Relaxed structures: P63/mmc CuScO2(11-22) on I-42d AgAlS2(101)

1 cell of CuScO2(11-22) on 2 of AgAlS2(101), with [1-100] along [010]; the film is strained by +2.6% and −0.6% in the plane and −0.4% along its normal. The learned potential PET-MAD placed the film on the substrate, for up to three pairs of terminations. DFT then relaxed up to 6 Å on each side of the interface, with the rest of the substrate held and the rest of the film rigid, and the same atoms of each slab alone.

The interface (16 Ag, 16 Al, 24 Cu, 48 O, 32 S and 24 Sc atoms), relaxed in r2SCAN+rVV10:
160
Lattice="5.7075 0 0 0 11.7561 0 0 0 50.4" pbc="T T F"
S 2.004 2.576 6.597
S 4.857 8.454 6.597
Ag 0.199 1.154 7.074
Ag 3.052 7.032 7.074
Ag 0.299 3.887 7.856
Ag 3.152 9.765 7.856
S 4.156 0.287 8.403
S 1.302 6.165 8.403
Al 2.778 2.108 8.616
Al 5.631 7.986 8.616
S 4.008 3.885 9.342
S 1.154 9.763 9.342
Al 2.858 5.718 9.993
Al 0.005 11.596 9.993
S 1.434 1.535 10.379
S 4.288 7.413 10.379
Ag 5.686 3.453 11.216
Ag 2.833 9.331 11.216
S 1.679 5.259 11.851
S 4.532 11.137 11.851
Ag 2.854 1.197 12.475
Ag 0 7.075 12.475
S 4.281 3.135 13.319
S 1.427 9.013 13.319
Al 2.854 4.829 13.723
Al 0 10.707 13.723
S 1.175 0.767 14.346
S 4.029 6.645 14.346
Al 0 2.583 14.97
Al 2.854 8.461 14.97
S 1.427 4.276 15.374
S 4.281 10.154 15.374
Ag 2.854 0.336 16.218
Ag 0 6.214 16.218
S 4.532 2.152 16.841
S 1.679 8.03 16.841
Ag 2.854 3.968 17.465
Ag 0 9.846 17.465
S 1.427 0.028 18.309
S 4.281 5.906 18.309
Al 0 1.722 18.712
Al 2.854 7.6 18.712
S 1.175 3.538 19.336
S 4.029 9.416 19.336
Al 0 5.353 19.96
Al 2.854 11.232 19.96
S 4.186 1.26 20.298
S 1.48 6.989 20.4
Ag 0.072 8.941 21.167
Ag 2.813 3.244 21.296
S 1.741 10.766 21.811
S 4.481 5.046 21.864
Ag 0.044 0.783 22.161
Ag 2.512 6.802 22.765
S 4.35 8.566 23.249
S 1.21 2.764 23.27
Al 3.103 10.38 23.57
Al 5.498 4.461 23.802
S 4.248 0.466 24.167
Al 2.724 2.078 24.735
S 0.82 6.296 24.653
S 1.649 9.677 25.067
S 3.896 3.917 25.28
Al 4.848 7.808 25.31
O 3.64 7.02 26.308
Cu 2.218 11.289 26.278
O 2.596 1.373 26.381
Sc 1.821 7.7 26.72
O 5.512 8.639 26.797
Sc 4.662 1.976 26.872
O 0.587 2.955 27.253
Cu 5.622 10.451 27.348
Cu 0.702 4.667 27.713
O 5.551 0.455 27.934
O 0.772 6.449 27.996
Sc 4.569 7.374 28.21
Sc 1.713 1.657 28.27
O 2.673 8.339 28.491
O 3.67 2.44 28.597
Cu 2.615 10.122 28.881
Cu 3.671 4.199 29.085
O 2.658 0.088 29.456
O 3.61 5.977 29.466
Sc 4.582 0.954 29.781
Sc 1.715 6.941 29.788
O 5.515 7.891 30.033
O 0.729 1.994 30.098
Cu 0.731 3.767 30.533
Cu 5.535 9.618 30.556
O 0.762 5.524 31.022
O 5.546 11.36 31.044
Sc 1.728 0.591 31.298
Sc 4.574 6.468 31.296
O 3.62 1.547 31.57
O 2.687 7.438 31.583
Cu 3.622 3.309 32.058
Cu 2.678 9.186 32.06
O 3.621 5.063 32.559
O 2.68 10.942 32.559
Sc 4.577 0.152 32.833
Sc 1.724 6.029 32.833
O 0.765 1.118 33.107
O 5.535 6.996 33.106
Cu 0.768 2.875 33.597
Cu 5.532 8.752 33.599
O 0.767 4.629 34.099
O 5.534 10.508 34.099
Sc 4.577 5.596 34.373
Sc 1.723 11.475 34.372
O 3.619 0.684 34.647
O 2.681 6.562 34.646
Cu 3.622 2.441 35.137
Cu 2.678 8.318 35.139
O 3.621 4.195 35.638
O 2.68 10.074 35.639
Sc 1.724 5.162 35.913
Sc 4.577 11.041 35.912
O 0.765 0.25 36.186
O 5.535 6.128 36.186
Cu 0.768 2.007 36.677
Cu 5.532 7.885 36.679
O 0.767 3.761 37.178
O 5.534 9.64 37.178
Sc 4.577 4.728 37.452
Sc 1.723 10.607 37.452
O 2.681 5.694 37.726
O 3.619 11.572 37.726
Cu 3.622 1.573 38.217
Cu 2.678 7.451 38.219
O 3.621 3.328 38.718
O 2.68 9.206 38.718
Sc 1.724 4.274 39.033
Sc 4.579 10.154 39.001
O 5.54 5.288 39.239
O 0.759 11.155 39.249
Cu 0.726 1.16 39.744
Cu 5.539 7.03 39.779
O 0.746 2.903 40.246
O 5.532 8.79 40.27
Sc 4.596 3.902 40.485
Sc 1.706 9.757 40.455
O 2.686 4.818 40.8
O 3.608 10.712 40.775
Cu 3.693 0.738 41.153
Cu 2.654 6.574 41.229
O 3.649 2.455 41.725
O 2.661 8.33 41.75
Sc 4.56 9.273 42.191
Sc 1.75 3.415 42.268
O 5.541 4.477 42.314
O 0.741 10.322 42.315
Cu 0.639 0.343 42.747
Cu 5.581 6.263 42.669
O 0.554 2.035 43.283
O 5.67 7.957 43.288
Cu 2.968 11.658 43.264
Sc 4.536 3.137 43.437
Sc 1.714 8.925 43.392
O 2.824 3.873 43.814
O 3.416 9.927 43.791

The strained slab of P63/mmc CuScO2(11-22) alone (24 Cu, 48 O and 24 Sc atoms), relaxed in r2SCAN+rVV10:
96
Lattice="5.7075 0 0 0 11.7561 0 0 0 30.72" pbc="T T F"
O 2.891 0.856 6.712
O 3.477 6.917 6.683
Sc 4.599 1.846 7.105
Sc 1.764 7.646 7.075
O 0.634 2.821 7.227
O 0.047 8.747 7.233
Cu 3.314 10.882 7.221
Cu 0.713 4.514 7.836
Cu 5.641 10.431 7.764
O 5.571 0.451 8.188
O 0.764 6.298 8.182
Sc 4.555 7.354 8.24
Sc 1.749 1.508 8.315
O 3.65 2.444 8.751
O 2.658 8.318 8.785
Cu 3.66 4.191 9.286
Cu 2.634 10.036 9.338
O 2.701 0.055 9.727
O 3.619 5.952 9.696
Sc 4.605 1.02 10.044
Sc 1.708 6.868 10.019
O 0.778 1.982 10.231
O 5.559 7.869 10.252
Cu 0.77 3.739 10.716
Cu 5.577 9.608 10.757
O 5.55 11.369 11.244
O 0.76 5.48 11.254
Sc 1.73 0.615 11.506
Sc 4.579 6.492 11.475
O 3.632 1.562 11.793
O 2.679 7.441 11.794
Cu 3.625 3.317 12.271
Cu 2.682 9.194 12.273
O 3.624 5.071 12.773
O 2.683 10.949 12.773
Sc 4.58 0.16 13.046
Sc 1.727 6.037 13.047
O 0.768 1.126 13.32
O 5.538 7.003 13.32
Cu 0.772 2.883 13.811
Cu 5.536 8.76 13.813
O 0.771 4.637 14.312
O 5.537 10.515 14.312
Sc 4.581 5.603 14.587
Sc 1.727 11.482 14.586
O 3.622 0.692 14.86
O 2.685 6.569 14.86
Cu 3.625 2.449 15.351
Cu 2.682 8.326 15.353
O 3.624 4.203 15.852
O 2.683 10.082 15.852
Sc 1.727 5.169 16.126
Sc 4.58 11.048 16.126
O 0.768 0.258 16.4
O 5.538 6.136 16.4
Cu 0.772 2.015 16.891
Cu 5.536 7.892 16.893
O 0.771 3.769 17.392
O 5.537 9.648 17.392
Sc 4.581 4.736 17.666
Sc 1.727 10.614 17.666
O 2.685 5.702 17.94
O 3.622 11.58 17.94
Cu 3.625 1.581 18.431
Cu 2.682 7.458 18.433
O 3.624 3.335 18.932
O 2.683 9.214 18.932
Sc 1.728 4.282 19.247
Sc 4.582 10.162 19.215
O 5.543 5.296 19.452
O 0.763 11.162 19.463
Cu 0.73 1.168 19.957
Cu 5.542 7.038 19.993
O 0.749 2.911 20.46
O 5.535 8.798 20.484
Sc 4.599 3.91 20.699
Sc 1.709 9.765 20.669
O 2.69 4.825 21.014
O 3.611 10.72 20.989
Cu 3.696 0.746 21.366
Cu 2.658 6.582 21.442
O 3.652 2.462 21.938
O 2.665 8.338 21.964
Sc 4.564 9.28 22.405
Sc 1.754 3.423 22.482
O 5.544 4.485 22.527
O 0.745 10.33 22.529
Cu 5.584 6.271 22.883
Cu 0.642 0.351 22.961
O 0.557 2.043 23.497
O 5.674 7.965 23.501
Cu 2.972 11.666 23.478
Sc 1.718 8.933 23.606
Sc 4.539 3.145 23.651
O 2.828 3.881 24.028
O 3.419 9.934 24.005

The interface (16 Ag, 16 Al, 24 Cu, 48 O, 32 S and 24 Sc atoms), relaxed in r2SCAN+rVV10:
160
Lattice="5.7075 0 0 0 11.7561 0 0 0 51.2" pbc="T T F"
S 2.004 2.576 6.58
S 4.857 8.454 6.58
Ag 0.199 1.154 7.057
Ag 3.052 7.032 7.057
Ag 0.299 3.887 7.838
Ag 3.152 9.765 7.838
S 4.156 0.287 8.386
S 1.302 6.165 8.386
Al 2.778 2.108 8.598
Al 5.631 7.986 8.598
S 4.008 3.885 9.324
S 1.154 9.763 9.324
Al 2.858 5.718 9.976
Al 0.005 11.596 9.976
S 1.434 1.535 10.362
S 4.288 7.413 10.362
Ag 5.686 3.453 11.199
Ag 2.833 9.331 11.199
S 1.679 5.259 11.834
S 4.532 11.137 11.834
Ag 2.854 1.197 12.458
Ag 0 7.075 12.458
S 4.281 3.135 13.301
S 1.427 9.013 13.301
Al 2.854 4.829 13.705
Al 0 10.707 13.705
S 1.175 0.767 14.329
S 4.029 6.645 14.329
Al 0 2.583 14.953
Al 2.854 8.461 14.953
S 1.427 4.276 15.356
S 4.281 10.154 15.356
Ag 2.854 0.336 16.2
Ag 0 6.214 16.2
S 4.532 2.152 16.824
S 1.679 8.03 16.824
Ag 2.854 3.968 17.447
Ag 0 9.846 17.447
S 1.427 0.028 18.291
S 4.281 5.906 18.291
Al 0 1.722 18.695
Al 2.854 7.6 18.695
S 1.175 3.538 19.319
S 4.029 9.416 19.319
Al 0 5.353 19.942
Al 2.854 11.232 19.942
S 4.212 1.244 20.299
S 1.434 7.035 20.349
Ag 0.149 9.084 21.076
Ag 2.694 3.117 21.35
S 1.704 10.913 21.81
S 4.553 4.838 21.864
Ag 0.004 0.969 22.277
Ag 2.893 6.702 22.414
S 4.285 8.727 23.037
S 1.371 2.738 23.514
Al 2.922 10.412 23.647
Al 5.616 4.424 23.831
S 4.116 0.542 24.251
S 1.231 6.204 24.286
Al 5.581 7.963 24.755
S 1.263 9.826 25.082
Al 2.791 2.14 25.169
S 4.182 3.982 25.585
O 4.291 7.38 25.8
Cu 3.877 9.084 26.431
Sc 0.002 0.069 26.553
O 1.964 1.443 26.611
Sc 2.787 6.291 26.585
O 4.042 10.845 26.764
O 1.185 7.306 27.123
Cu 1.747 3.077 27.529
Cu 1.235 9.037 27.659
O 1.855 4.87 27.902
O 1.091 10.852 27.969
Sc 2.959 0.052 28.122
O 4.882 1.016 28.264
Sc 0.109 6.06 28.257
O 3.841 6.78 28.419
Cu 4.954 2.74 28.862
Cu 3.815 8.582 28.953
O 4.849 4.486 29.394
O 3.892 10.373 29.467
Sc 2.933 5.387 29.666
Sc 0.066 11.395 29.698
O 1.99 0.582 29.962
O 1.038 6.444 30.003
Cu 1.945 2.324 30.424
Cu 1.039 8.226 30.417
O 1.014 9.972 30.936
O 1.949 4.055 30.961
Sc 0.055 5.016 31.232
Sc 2.917 10.915 31.216
O 4.814 0.138 31.501
O 3.87 5.997 31.475
Cu 4.811 1.879 31.979
Cu 3.868 7.756 31.981
O 4.81 3.633 32.48
O 3.869 9.511 32.48
Sc 2.913 4.599 32.754
Sc 0.059 10.478 32.754
O 1.017 5.566 33.028
O 1.954 11.444 33.028
Cu 1.957 1.445 33.519
Cu 1.014 7.322 33.521
O 1.956 3.199 34.02
O 1.016 9.078 34.02
Sc 0.059 4.165 34.294
Sc 2.913 10.044 34.294
O 3.871 5.132 34.568
O 4.808 11.01 34.568
Cu 4.811 1.011 35.059
Cu 3.868 6.888 35.061
O 4.81 2.765 35.56
O 3.869 8.644 35.56
Sc 2.913 3.732 35.834
Sc 0.059 9.611 35.834
O 1.017 4.698 36.108
O 1.954 10.576 36.108
Cu 1.957 0.577 36.599
Cu 1.014 6.454 36.601
O 1.956 2.331 37.1
O 1.016 8.21 37.1
Sc 0.059 3.298 37.374
Sc 2.913 9.177 37.374
O 3.871 4.264 37.647
O 4.808 10.142 37.648
Cu 4.811 0.143 38.138
Cu 3.868 6.021 38.14
O 4.81 1.897 38.64
O 3.869 7.776 38.64
Sc 2.911 2.879 38.872
Sc 0.058 8.728 38.944
O 1.017 3.839 39.177
O 1.956 9.697 39.175
Cu 1.932 11.451 39.615
Cu 1.032 5.589 39.696
O 1.907 1.449 40.097
O 1.026 7.343 40.179
Sc 2.918 8.309 40.401
Sc 0.034 2.487 40.462
O 3.843 3.358 40.722
O 4.808 9.244 40.731
Cu 3.816 5.119 41.143
Cu 4.76 10.991 41.25
O 4.799 1.033 41.69
O 3.885 6.854 41.662
Sc 2.848 1.825 41.82
Sc 0.073 7.812 42.119
O 1.056 2.895 42.283
O 1.979 8.81 42.26
Cu 1.148 4.697 42.575
Cu 2.185 10.553 42.734
O 2.122 0.546 43.12
O 1.202 6.41 43.139
Sc 2.934 7.433 43.324
Sc 0.255 1.104 43.41
O 4.652 8.36 43.738
Cu 4.793 10.155 44.075
O 5.043 0.074 44.627

The strained slab of P63/mmc CuScO2(11-22) alone (24 Cu, 48 O and 24 Sc atoms), relaxed in r2SCAN+rVV10:
96
Lattice="5.7075 0 0 0 11.7561 0 0 0 33.6" pbc="T T F"
O 3.668 7.824 7.248
Cu 3.893 9.502 7.805
O 4.043 11.291 8.146
Sc 0.042 0.479 8.543
Sc 2.718 6.836 8.468
O 1.774 1.499 8.736
O 0.841 7.379 8.745
Cu 0.769 9.113 9.183
Cu 1.83 3.218 9.274
O 1.916 5.018 9.571
O 0.989 10.863 9.618
Sc 2.905 0.093 9.746
Sc 0.131 6.09 10.045
O 4.795 1.054 10.208
O 3.883 6.875 10.187
Cu 3.935 8.678 10.602
Cu 4.883 2.782 10.74
O 4.853 4.545 11.138
O 3.88 10.421 11.14
Sc 2.944 5.406 11.388
Sc 0.057 11.365 11.467
O 1.951 0.568 11.693
O 1.079 6.46 11.771
Cu 1.945 2.319 12.168
Cu 1.035 8.213 12.247
O 1.962 4.064 12.688
O 1.019 9.967 12.691
Sc 2.918 10.935 12.923
Sc 0.068 5.029 12.988
O 4.809 0.137 13.249
O 3.88 6.005 13.218
Cu 4.818 1.887 13.717
Cu 3.875 7.765 13.719
O 4.817 3.642 14.219
O 3.877 9.52 14.219
Sc 2.92 4.608 14.493
Sc 0.066 10.487 14.492
O 1.024 5.574 14.766
O 1.962 11.453 14.767
Cu 1.965 1.454 15.257
Cu 1.021 7.331 15.259
O 1.964 3.208 15.758
O 1.023 9.086 15.758
Sc 0.067 4.174 16.032
Sc 2.92 10.053 16.032
O 3.878 5.14 16.306
O 4.815 11.019 16.306
Cu 4.818 1.02 16.797
Cu 3.875 6.897 16.799
O 4.817 2.774 17.298
O 3.877 8.652 17.298
Sc 2.92 3.74 17.572
Sc 0.066 9.619 17.572
O 1.024 4.706 17.846
O 1.962 10.585 17.846
Cu 1.965 0.586 18.337
Cu 1.021 6.463 18.339
O 1.964 2.34 18.838
O 1.023 8.218 18.838
Sc 0.067 3.306 19.112
Sc 2.92 9.185 19.112
O 3.878 4.272 19.386
O 4.815 10.151 19.386
Cu 4.818 0.152 19.877
Cu 3.875 6.029 19.879
O 4.817 1.906 20.378
O 3.877 7.784 20.378
Sc 2.918 2.888 20.61
Sc 0.066 8.736 20.682
O 1.024 3.847 20.916
O 1.963 9.706 20.913
Cu 1.039 5.597 21.434
Cu 1.94 11.46 21.353
O 1.914 1.458 21.835
O 1.033 7.351 21.917
Sc 2.925 8.318 22.139
Sc 0.041 2.495 22.2
O 3.85 3.367 22.46
O 4.816 9.252 22.469
Cu 3.823 5.128 22.881
Cu 4.767 10.999 22.988
O 4.807 1.042 23.428
O 3.892 6.863 23.401
Sc 2.855 1.834 23.558
Sc 0.08 7.82 23.857
O 1.063 2.904 24.022
O 1.986 8.819 23.998
Cu 1.155 4.706 24.313
Cu 2.192 10.561 24.472
O 2.13 0.554 24.858
O 1.21 6.418 24.877
Sc 0.262 1.113 25.148
Sc 2.941 7.441 25.062
O 4.66 8.368 25.476
Cu 4.801 10.163 25.813
O 5.05 0.082 26.365

The interface (16 Ag, 16 Al, 24 Cu, 48 O, 32 S and 24 Sc atoms), relaxed in r2SCAN+rVV10:
160
Lattice="5.7075 0 0 0 11.7561 0 0 0 51.2" pbc="T T F"
S 2.004 2.576 6.547
S 4.857 8.454 6.547
Ag 0.199 1.154 7.024
Ag 3.052 7.032 7.024
Ag 0.299 3.887 7.806
Ag 3.152 9.765 7.806
S 4.156 0.287 8.353
S 1.302 6.165 8.353
Al 2.778 2.108 8.566
Al 5.631 7.986 8.566
S 4.008 3.885 9.292
S 1.154 9.763 9.292
Al 2.858 5.718 9.943
Al 0.005 11.596 9.943
S 1.434 1.535 10.329
S 4.288 7.413 10.329
Ag 5.686 3.453 11.166
Ag 2.833 9.331 11.166
S 1.679 5.259 11.802
S 4.532 11.137 11.802
Ag 2.854 1.197 12.425
Ag 0 7.075 12.425
S 4.281 3.135 13.269
S 1.427 9.013 13.269
Al 2.854 4.829 13.673
Al 0 10.707 13.673
S 1.175 0.767 14.296
S 4.029 6.645 14.296
Al 0 2.583 14.92
Al 2.854 8.461 14.92
S 1.427 4.276 15.324
S 4.281 10.154 15.324
Ag 2.854 0.336 16.168
Ag 0 6.214 16.168
S 4.532 2.152 16.791
S 1.679 8.03 16.791
Ag 2.854 3.968 17.415
Ag 0 9.846 17.415
S 1.427 0.028 18.259
S 4.281 5.906 18.259
Al 0 1.722 18.663
Al 2.854 7.6 18.663
S 1.175 3.538 19.286
S 4.029 9.416 19.286
Al 0 5.353 19.91
Al 2.854 11.232 19.91
S 1.36 7.116 20.258
S 4.344 1.101 20.37
Ag 2.906 3.055 21.101
Ag 5.702 9.093 21.197
S 4.557 4.872 21.751
S 1.673 10.886 21.836
Ag 3.043 6.826 22.095
Ag 5.402 0.665 22.736
S 1.362 2.634 23.086
S 4.21 8.724 23.248
Al 0.144 4.475 23.566
Al 2.694 10.309 23.773
S 1.38 6.329 23.968
S 3.818 0.29 24.749
Al 2.745 2.275 24.776
Al 5.628 7.892 24.813
S 4.396 3.725 25.107
S 1.059 9.88 25.293
O 4.836 6.897 25.981
Sc 3.08 5.731 26.136
O 1.429 4.586 26.505
Cu 1.487 2.835 26.858
Cu 1.866 8.739 26.883
O 1.46 1.107 27.252
O 2.125 7 27.401
Sc 3.223 0.095 27.578
Sc 0.258 5.928 27.56
O 4.07 5.058 27.856
O 4.921 10.864 27.933
Cu 4.042 3.301 28.366
Cu 5.012 9.144 28.428
O 4.132 1.516 28.718
Sc 0.327 0.49 28.925
O 5.033 7.375 28.852
Sc 3.139 6.411 29.141
O 2.226 11.303 29.274
O 1.23 5.43 29.392
Cu 1.27 3.671 29.846
Cu 2.217 9.554 29.756
O 1.279 1.912 30.294
O 2.187 7.836 30.342
Sc 3.174 0.971 30.593
Sc 0.294 6.855 30.61
O 5.063 0.02 30.841
O 4.107 5.88 30.913
Cu 5.059 10.018 31.333
Cu 4.097 4.128 31.373
O 4.116 2.383 31.848
O 5.057 8.261 31.848
Sc 0.306 1.417 32.122
Sc 3.16 7.294 32.122
O 2.202 0.451 32.396
O 1.265 6.328 32.396
Cu 1.262 4.571 32.887
Cu 2.205 10.45 32.889
O 1.263 2.817 33.388
O 2.204 8.694 33.388
Sc 3.16 1.851 33.662
Sc 0.307 7.728 33.662
O 5.056 0.884 33.935
O 4.119 6.762 33.936
Cu 4.115 5.005 34.426
Cu 5.059 10.884 34.428
O 4.116 3.251 34.928
O 5.057 9.128 34.928
Sc 0.306 2.284 35.202
Sc 3.16 8.162 35.201
O 2.202 1.318 35.475
O 1.265 7.196 35.476
Cu 1.262 5.439 35.966
Cu 2.205 11.318 35.968
O 1.263 3.685 36.467
O 2.204 9.562 36.468
Sc 3.16 2.718 36.742
Sc 0.307 8.596 36.741
O 5.056 1.752 37.015
O 4.119 7.63 37.015
Cu 4.115 5.873 37.506
Cu 5.059 11.752 37.508
O 4.116 4.119 38.007
O 5.057 9.996 38.007
Sc 0.306 3.152 38.281
Sc 3.16 9.029 38.281
O 2.202 2.186 38.555
O 1.265 8.064 38.555
Cu 2.181 0.428 39.039
Cu 1.252 6.312 39.046
O 1.255 4.557 39.519
O 2.195 10.43 39.543
Sc 3.142 3.633 39.849
Sc 0.306 9.437 39.759
O 5.049 2.608 40.059
O 4.115 8.518 40.089
Cu 5.1 0.85 40.483
Cu 4.141 6.759 40.597
O 4.122 4.991 41.048
O 5.058 10.884 41.036
Sc 0.285 4.049 41.31
Sc 3.152 9.922 41.461
O 2.184 3.034 41.614
O 1.262 8.92 41.611
Cu 2.066 1.265 42.023
Cu 1.157 7.152 42.043
Cu 4.316 1.772 42.567
O 1.238 5.414 42.551
O 2.026 11.304 42.555
Sc 0.293 10.284 42.698
O 5.046 3.39 43.134
Sc 3.142 4.561 43.111
O 4.279 9.353 43.079
Cu 4.355 7.573 43.444
O 4.385 5.882 44.057
Sc 0.345 4.716 44.258
O 2.087 4.054 44.651

The strained slab of P63/mmc CuScO2(11-22) alone (24 Cu, 48 O and 24 Sc atoms), relaxed in r2SCAN+rVV10:
96
Lattice="5.7075 0 0 0 11.7561 0 0 0 32" pbc="T T F"
O 4.948 6.355 6.542
Sc 3.197 5.715 6.939
O 1.549 4.54 7.153
Cu 1.496 2.847 7.743
O 1.418 1.075 8.12
Sc 0.298 5.863 8.084
O 2.191 7.044 8.051
Sc 3.143 0.161 8.501
O 4.096 5.025 8.657
Cu 1.479 8.648 8.653
O 4.87 10.892 8.669
Cu 3.992 3.295 9.181
Cu 4.94 9.178 9.181
O 4.105 1.524 9.589
O 5.034 7.414 9.585
Sc 0.296 0.526 9.741
Sc 3.138 6.395 9.883
O 1.272 5.451 10.146
O 2.201 11.316 10.169
Cu 1.292 3.685 10.595
Cu 2.235 9.599 10.725
O 1.257 1.928 11.108
O 2.193 7.841 11.143
Sc 3.158 1.009 11.438
Sc 0.288 6.81 11.352
O 5.045 0.011 11.661
O 4.109 5.885 11.677
Cu 4.095 4.131 12.154
Cu 5.033 10.015 12.161
O 4.115 2.38 12.646
O 5.056 8.257 12.646
Sc 0.305 1.413 12.92
Sc 3.159 7.29 12.92
O 2.201 0.447 13.194
O 1.263 6.325 13.194
Cu 1.26 4.567 13.685
Cu 2.204 10.447 13.687
O 1.261 2.813 14.186
O 2.202 8.691 14.186
Sc 3.158 1.847 14.46
Sc 0.305 7.724 14.46
O 5.054 0.881 14.734
O 4.117 6.759 14.734
Cu 4.114 5.001 15.225
Cu 5.057 10.88 15.227
O 4.115 3.247 15.726
O 5.056 9.125 15.726
Sc 0.305 2.281 16
Sc 3.159 8.158 16
O 2.201 1.315 16.273
O 1.263 7.193 16.274
Cu 1.26 5.435 16.765
Cu 2.204 11.314 16.767
O 1.261 3.681 17.266
O 2.202 9.559 17.266
Sc 3.158 2.715 17.54
Sc 0.305 8.592 17.54
O 5.054 1.749 17.813
O 4.117 7.626 17.814
Cu 4.114 5.869 18.304
Cu 5.057 11.748 18.306
O 4.115 4.115 18.806
O 5.056 9.993 18.806
Sc 0.305 3.149 19.08
Sc 3.159 9.026 19.079
O 2.201 2.183 19.353
O 1.263 8.06 19.354
Cu 2.179 0.424 19.837
Cu 1.25 6.309 19.844
O 1.253 4.553 20.317
O 2.193 10.426 20.342
Sc 3.14 3.63 20.647
Sc 0.305 9.434 20.558
O 5.047 2.605 20.857
O 4.113 8.514 20.887
Cu 5.098 0.847 21.281
Cu 4.139 6.756 21.396
O 4.121 4.988 21.847
O 5.056 10.881 21.835
Sc 0.283 4.046 22.108
Sc 3.15 9.919 22.259
O 2.182 3.031 22.412
O 1.261 8.916 22.409
Cu 2.065 1.262 22.822
Cu 1.155 7.149 22.841
O 1.236 5.41 23.349
Cu 4.314 1.769 23.365
O 2.024 11.3 23.353
Sc 0.291 10.28 23.496
O 5.044 3.386 23.932
Sc 3.141 4.557 23.91
O 4.278 9.35 23.877
Cu 4.354 7.57 24.242
O 4.383 5.878 24.855
Sc 0.343 4.713 25.056
O 2.086 4.051 25.449
